Relaxed structures: Pnnm InS(100) on Fd-3m Si(110)

3 cells of InS(100) on 6 of Si(110), with [001] along [1-1-4]; the film is strained by +1.5% and −2.9% in the plane and +0.1% along its normal. The learned potential PET-MAD placed the film on the substrate, for up to three pairs of terminations. DFT then relaxed up to 6 Å on each side of the interface, with the rest of the substrate held and the rest of the film rigid, and the same atoms of each slab alone.

The interface (12 H, 60 In, 60 S and 144 Si atoms), relaxed in r2SCAN+rVV10:
276
Lattice="3.8403 10.862 0 -11.5209 0 0 0 0 61.44" pbc="T T F"
H -7.673 2.223 6.604
H -3.832 2.223 6.604
H 0.008 2.223 6.604
H -9.589 4.58 6.604
H -5.749 4.58 6.604
H -1.909 4.58 6.604
H -7.673 7.654 6.604
H -3.832 7.654 6.604
H 0.008 7.654 6.604
H -5.749 10.011 6.604
H -1.909 10.011 6.604
H 1.932 10.011 6.604
Si -9.593 0.02 7.819
Si -5.753 0.02 7.819
Si -1.913 0.02 7.819
Si -7.672 1.355 7.821
Si -3.832 1.355 7.821
Si 0.008 1.355 7.821
Si -5.753 5.451 7.819
Si -1.913 5.451 7.819
Si 1.927 5.451 7.819
Si -7.672 6.786 7.821
Si -3.832 6.786 7.821
Si 0.008 6.786 7.821
Si -7.675 2.723 9.72
Si -3.835 2.723 9.72
Si 0.006 2.723 9.72
Si -9.594 4.077 9.719
Si -5.754 4.077 9.719
Si -1.914 4.077 9.719
Si -7.675 8.154 9.72
Si -3.835 8.154 9.72
Si 0.006 8.154 9.72
Si -5.754 9.508 9.719
Si -1.914 9.508 9.719
Si 1.927 9.508 9.719
Si -9.599 0.004 11.634
Si -5.758 0.004 11.634
Si -1.918 0.004 11.634
Si -7.677 1.359 11.632
Si -3.836 1.359 11.632
Si 0.004 1.359 11.632
Si -5.758 5.435 11.634
Si -1.918 5.435 11.634
Si 1.922 5.435 11.634
Si -7.677 6.79 11.632
Si -3.836 6.79 11.632
Si 0.004 6.79 11.632
Si -7.681 2.716 13.547
Si -3.84 2.716 13.547
Si 0 2.716 13.547
Si -9.601 4.073 13.547
Si -5.76 4.073 13.547
Si -1.92 4.073 13.547
Si -7.681 8.146 13.547
Si -3.84 8.146 13.547
Si 0 8.146 13.547
Si -5.76 9.504 13.547
Si -1.92 9.504 13.547
Si 1.92 9.504 13.547
Si -9.601 0 15.467
Si -5.76 0 15.467
Si -1.92 0 15.467
Si -7.681 1.358 15.467
Si -3.84 1.358 15.467
Si 0 1.358 15.467
Si -5.76 5.431 15.467
Si -1.92 5.431 15.467
Si 1.92 5.431 15.467
Si -7.681 6.789 15.467
Si -3.84 6.789 15.467
Si 0 6.789 15.467
Si -7.681 2.716 17.387
Si -3.84 2.716 17.387
Si 0 2.716 17.387
Si -9.601 4.073 17.387
Si -5.76 4.073 17.387
Si -1.92 4.073 17.387
Si -7.681 8.146 17.387
Si -3.84 8.146 17.387
Si 0 8.146 17.387
Si -5.76 9.504 17.387
Si -1.92 9.504 17.387
Si 1.92 9.504 17.387
Si -9.601 0 19.307
Si -5.76 0 19.307
Si -1.92 0 19.307
Si -7.681 1.358 19.307
Si -3.84 1.358 19.307
Si 0 1.358 19.307
Si -5.76 5.431 19.307
Si -1.92 5.431 19.307
Si 1.92 5.431 19.307
Si -7.681 6.789 19.307
Si -3.84 6.789 19.307
Si 0 6.789 19.307
Si -7.681 2.716 21.228
Si -3.84 2.716 21.228
Si 0 2.716 21.228
Si -9.601 4.073 21.228
Si -5.76 4.073 21.228
Si -1.92 4.073 21.228
Si -7.681 8.146 21.228
Si -3.84 8.146 21.228
Si 0 8.146 21.228
Si -5.76 9.504 21.228
Si -1.92 9.504 21.228
Si 1.92 9.504 21.228
Si -9.601 0 23.148
Si -5.76 0 23.148
Si -1.92 0 23.148
Si -7.681 1.358 23.148
Si -3.84 1.358 23.148
Si 0 1.358 23.148
Si -5.76 5.431 23.148
Si -1.92 5.431 23.148
Si 1.92 5.431 23.148
Si -7.681 6.789 23.148
Si -3.84 6.789 23.148
Si 0 6.789 23.148
Si -7.704 2.766 25.022
Si -5.797 9.432 24.985
Si -1.873 9.436 25.025
Si 1.933 9.49 25.027
Si -0.061 2.714 25.115
Si -3.802 2.755 25.091
Si -9.649 4.082 25.129
Si -5.743 4.084 25.06
Si -7.712 8.078 25.111
Si -3.834 8.146 25.067
Si 0.068 8.099 25.071
Si -1.897 4.196 25.19
Si -7.723 1.244 26.773
Si -5.858 10.832 26.812
Si -1.927 10.843 26.87
Si -3.84 1.332 26.966
Si -0.111 1.258 26.995
Si -5.69 5.473 26.955
Si 1.802 10.719 27.014
Si -1.763 5.77 27.134
Si -7.658 6.728 27.092
Si -3.814 6.909 27.07
Si -9.544 5.332 27.163
Si 0.289 7.042 27.183
Si -1.949 3.898 28.448
Si 1.317 8.93 28.562
Si -7.508 2.434 28.727
Si -5.691 3.952 28.696
Si -6.097 9.497 28.677
Si -0.079 2.621 28.931
Si -3.772 2.657 28.898
Si -4.055 8.345 28.932
Si -7.992 8.102 28.988
Si -2.235 9.857 28.955
Si -9.506 3.755 29.062
Si -0.563 8.478 29.968
S -6.535 0.915 30.091
S -9.704 0.162 30.155
S -5.94 5.074 30.523
In -0.252 1.188 31.142
In -4.5 7.117 31.192
In -8.999 4.097 31.623
In -7.288 7.778 31.557
S -3.841 2.214 32.05
S -2.421 5.786 31.956
S -1.17 9.411 32.026
In -6.326 3.018 32.153
In -4.327 10.488 32.299
S 3.004 9.941 32.423
S -10.313 2.338 32.975
S -8.522 6.061 33.133
In -1.417 7.431 33.548
In -2.866 3.935 33.604
In -4.131 0.312 33.657
S -5.179 4.668 34.402
S -6.432 1.074 34.512
S -3.706 8.23 34.466
In 1.038 6.624 34.578
In -0.44 3.089 34.705
In 2.093 10.337 34.729
In -4.745 6.575 36.033
In -6.002 2.98 36.118
In -3.457 10.142 36.094
S -0.433 1.028 36.236
S 0.864 4.662 36.221
S 2.152 8.265 36.183
S -3.681 2.151 36.684
S -2.419 5.75 36.676
S -1.112 9.377 36.683
In -9.74 0.21 37.12
In -8.46 3.831 37.12
In -7.18 7.452 37.12
In -3.98 0.208 38.29
In -2.7 3.829 38.29
In -1.42 7.45 38.29
S -9.453 2.14 38.765
S -8.173 5.761 38.765
S -6.893 9.382 38.765
S -6.31 1.045 38.893
S -5.03 4.665 38.893
S -3.75 8.286 38.893
In -0.259 2.974 39.368
In 1.021 6.594 39.368
In 2.301 10.215 39.368
In -6.019 2.973 40.537
In -4.739 6.594 40.537
In -3.458 10.215 40.537
S -0.55 1.044 41.011
S 0.73 4.665 41.011
S 2.011 8.286 41.011
S -3.69 2.138 41.139
S -2.41 5.759 41.139
S -1.13 9.379 41.139
In -9.74 0.21 41.615
In -8.46 3.831 41.615
In -7.18 7.452 41.615
In -3.98 0.208 42.784
In -2.7 3.829 42.784
In -1.42 7.45 42.784
S -9.453 2.14 43.259
S -8.173 5.761 43.259
S -6.893 9.382 43.259
S -6.31 1.045 43.387
S -5.03 4.665 43.387
S -3.75 8.286 43.387
In -0.259 2.974 43.862
In 1.021 6.594 43.862
In 2.301 10.215 43.862
In -6.019 2.973 45.031
In -4.739 6.594 45.031
In -3.458 10.215 45.031
S -0.55 1.044 45.506
S 0.73 4.665 45.506
S 2.011 8.286 45.506
S -3.69 2.138 45.634
S -2.41 5.759 45.634
S -1.13 9.379 45.634
In -9.74 0.21 46.11
In -8.46 3.831 46.11
In -7.18 7.452 46.11
In -3.98 0.208 47.279
In -2.7 3.829 47.279
In -1.42 7.45 47.279
S -9.453 2.14 47.754
S -8.173 5.761 47.754
S -6.893 9.382 47.754
S -6.31 1.045 47.882
S -5.03 4.665 47.882
S -3.75 8.286 47.882
In -0.242 2.961 48.289
In 1.038 6.581 48.289
In 2.318 10.202 48.289
In -6.148 3.025 49.487
In -4.868 6.646 49.487
In -3.588 10.266 49.487
S -0.606 1.055 49.948
S 0.674 4.676 49.948
S 1.954 8.296 49.948
S -3.955 2.241 50.524
S -2.675 5.861 50.524
S -1.395 9.482 50.524
In -9.808 0.239 50.766
In -8.528 3.86 50.766
In -7.248 7.481 50.766
In -2.053 3.604 51.569
In -0.773 7.225 51.569
In 0.507 10.846 51.569
S -9.357 2.118 52.361
S -8.077 5.739 52.361
S -6.797 9.359 52.361
In -0.008 2.895 53.474
In 1.272 6.516 53.474
In 2.552 10.137 53.474
S -0.93 1.183 54.871
S 0.35 4.803 54.871
S 1.63 8.424 54.871

The strained slab of Pnnm InS(100) alone (60 In and 60 S atoms), relaxed in r2SCAN+rVV10:
120
Lattice="3.8403 10.862 0 -11.5209 0 0 0 0 38.4" pbc="T T F"
S -6.672 1.128 6.487
S -5.391 4.749 6.487
S -4.112 8.369 6.488
In -5.809 2.86 7.89
In -4.529 6.48 7.89
In -3.248 10.101 7.889
S -3.636 2.09 9.033
S -2.356 5.711 9.033
S -1.076 9.331 9.033
In -7.851 3.569 9.799
In -6.571 7.19 9.799
In -5.291 10.81 9.799
In -4.082 0.21 10.609
In -2.801 3.831 10.609
In -1.522 7.452 10.609
S -9.748 2.204 10.844
S -8.469 5.825 10.842
S -7.189 9.446 10.842
S -6.377 1.023 11.464
S -5.097 4.644 11.464
S -3.817 8.264 11.465
In -0.416 2.983 11.88
In 0.864 6.604 11.88
In 2.144 10.225 11.879
In -6.048 2.943 13.108
In -4.768 6.563 13.108
In -3.488 10.184 13.108
S -0.574 1.002 13.492
S 0.706 4.623 13.492
S 1.986 8.244 13.492
S -3.732 2.123 13.693
S -2.452 5.744 13.693
S -1.172 9.364 13.693
In -9.788 0.191 14.147
In -8.508 3.811 14.147
In -7.228 7.432 14.147
In -4.028 0.189 15.317
In -2.748 3.81 15.317
In -1.468 7.43 15.317
S -9.501 2.121 15.792
S -8.221 5.741 15.792
S -6.941 9.362 15.792
S -6.359 1.025 15.92
S -5.078 4.646 15.92
S -3.798 8.267 15.92
In -0.307 2.954 16.395
In 0.973 6.575 16.395
In 2.253 10.196 16.395
In -6.067 2.954 17.564
In -4.787 6.575 17.564
In -3.507 10.195 17.564
S -0.598 1.025 18.039
S 0.682 4.645 18.039
S 1.962 8.266 18.039
S -3.738 2.119 18.166
S -2.458 5.739 18.166
S -1.178 9.36 18.166
In -9.788 0.191 18.642
In -8.508 3.811 18.642
In -7.228 7.432 18.642
In -4.028 0.189 19.811
In -2.748 3.81 19.811
In -1.468 7.43 19.811
S -9.501 2.121 20.286
S -8.221 5.741 20.286
S -6.941 9.362 20.286
S -6.359 1.025 20.414
S -5.078 4.646 20.414
S -3.798 8.267 20.414
In -0.307 2.954 20.89
In 0.973 6.575 20.89
In 2.253 10.196 20.89
In -6.067 2.954 22.058
In -4.787 6.575 22.058
In -3.507 10.195 22.058
S -0.598 1.025 22.533
S 0.682 4.645 22.533
S 1.962 8.266 22.533
S -3.738 2.119 22.661
S -2.458 5.739 22.661
S -1.178 9.36 22.661
In -9.788 0.191 23.137
In -8.508 3.811 23.137
In -7.228 7.432 23.137
In -4.028 0.189 24.306
In -2.748 3.81 24.306
In -1.468 7.43 24.306
S -9.501 2.121 24.781
S -8.221 5.741 24.781
S -6.941 9.362 24.781
S -6.359 1.025 24.909
S -5.078 4.646 24.909
S -3.798 8.267 24.909
In -0.291 2.941 25.317
In 0.99 6.562 25.317
In 2.27 10.182 25.317
In -6.196 3.005 26.514
In -4.916 6.626 26.514
In -3.636 10.247 26.514
S -0.654 1.036 26.975
S 0.626 4.656 26.975
S 1.906 8.277 26.975
S -4.003 2.221 27.551
S -2.723 5.842 27.551
S -1.443 9.462 27.551
In -9.856 0.22 27.793
In -8.576 3.84 27.793
In -7.296 7.461 27.793
In -2.101 3.585 28.596
In -0.821 7.205 28.596
In 0.459 10.826 28.596
S -9.406 2.098 29.389
S -8.126 5.719 29.389
S -6.845 9.34 29.389
In -0.056 2.876 30.501
In 1.224 6.496 30.501
In 2.504 10.117 30.501
S -0.978 1.163 31.898
S 0.302 4.784 31.898
S 1.582 8.405 31.898
